Relaxed structures: R-3m RbLaO2(10-14) on I-42d CuAlS2(110)

4 cells of RbLaO2(10-14) on 3 of CuAlS2(110), with [1-210] along [1-10]; the film is strained by +0.7% and +0.2% in the plane and −0.2% along its normal. The learned potential PET-MAD placed the film on the substrate, for up to three pairs of terminations. DFT then relaxed up to 6 Å on each side of the interface, with the rest of the substrate held and the rest of the film rigid, and the same atoms of each slab alone.

The strained slab of R-3m RbLaO2(10-14) alone (28 La, 56 O and 28 Rb atoms), relaxed in r2SCAN+rVV10:
112
Lattice="4.3384 6.0726 0 -14.9192 6.0726 0 0 0 30.24" pbc="T T F"
Rb -3.752 4.691 6.934
Rb -12.295 6.208 6.929
Rb -1.582 7.725 6.925
Rb -10.127 9.243 6.929
O 1.757 3.043 7.061
O -6.787 4.562 7.06
O 3.926 6.08 7.061
O -4.617 7.598 7.062
La -0.515 2.373 7.178
La -9.058 3.892 7.179
La 1.655 5.409 7.179
La -6.889 6.928 7.179
O -2.939 1.812 7.34
O -0.769 4.848 7.34
O -9.313 6.367 7.34
O -7.145 9.403 7.34
O -0.73 2.527 9.49
O -9.274 4.046 9.49
O 1.439 5.563 9.49
O -7.105 7.082 9.49
La -3.141 1.956 9.73
La -0.972 4.993 9.73
La -9.516 6.511 9.73
La -7.348 9.547 9.73
Rb -6.286 4.21 9.796
Rb -4.119 7.249 9.799
Rb -12.665 8.764 9.799
Rb -10.495 11.801 9.798
O -3.325 4.381 9.979
O -11.87 5.899 9.979
O -1.156 7.417 9.979
O -9.7 8.935 9.979
O -3.264 2.034 12.201
O -1.095 5.071 12.201
O -9.639 6.589 12.201
O -7.47 9.625 12.201
Rb -0.289 2.219 12.444
Rb -8.834 3.738 12.444
La -3.476 4.489 12.441
Rb 1.88 5.256 12.444
La -12.02 6.008 12.441
Rb -6.664 6.774 12.444
La -1.306 7.526 12.441
La -9.851 9.044 12.441
O -5.859 3.911 12.68
O -3.69 6.947 12.68
O -12.234 8.466 12.68
O -10.065 11.502 12.68
O -3.637 4.594 14.884
O -12.181 6.112 14.884
O -1.468 7.63 14.884
O -10.012 9.148 14.884
Rb -2.832 1.743 15.128
La -6.018 4.013 15.124
Rb -0.662 4.779 15.128
Rb -9.207 6.297 15.128
La -3.849 7.049 15.124
La -12.393 8.567 15.124
Rb -7.037 9.333 15.128
La -10.224 11.604 15.124
O 0.143 1.916 15.363
O -8.402 3.434 15.363
O 2.312 4.953 15.363
O -6.232 6.471 15.363
O -6.179 4.117 17.567
O -4.01 7.153 17.567
O -12.554 8.672 17.567
O -10.385 11.708 17.567
La -0.016 2.018 17.807
La -8.56 3.536 17.807
Rb -3.205 4.302 17.811
La 2.153 5.054 17.807
Rb -11.749 5.82 17.811
La -6.391 6.572 17.807
Rb -1.036 7.338 17.811
Rb -9.58 8.857 17.811
O -2.4 1.44 18.046
O -0.23 4.476 18.046
O -8.775 5.994 18.046
O -6.605 9.03 18.046
O -0.155 2.123 20.251
O -8.699 3.641 20.251
O 2.014 5.159 20.251
O -6.53 6.677 20.251
La -2.514 1.512 20.525
Rb -5.758 3.838 20.461
La -0.345 4.548 20.525
La -8.889 6.066 20.525
Rb -3.588 6.874 20.461
Rb -12.133 8.393 20.461
La -6.72 9.102 20.525
Rb -9.963 11.429 20.461
O -2.749 3.978 20.749
O -11.293 5.496 20.749
O -0.58 7.014 20.749
O -9.124 8.532 20.749
O -2.702 1.65 22.89
O -0.533 4.686 22.89
O -9.077 6.205 22.89
O -6.908 9.241 22.89
La -2.978 4.141 23.07
La -11.522 5.659 23.07
La -0.809 7.177 23.07
La -9.353 8.695 23.07
O -5.243 3.461 23.183
O -3.074 6.497 23.183
O -11.618 8.015 23.183
O -9.449 11.051 23.183
Rb 0.263 1.829 23.372
Rb 2.433 4.865 23.372
Rb -6.112 6.383 23.372
Rb -3.943 9.419 23.372
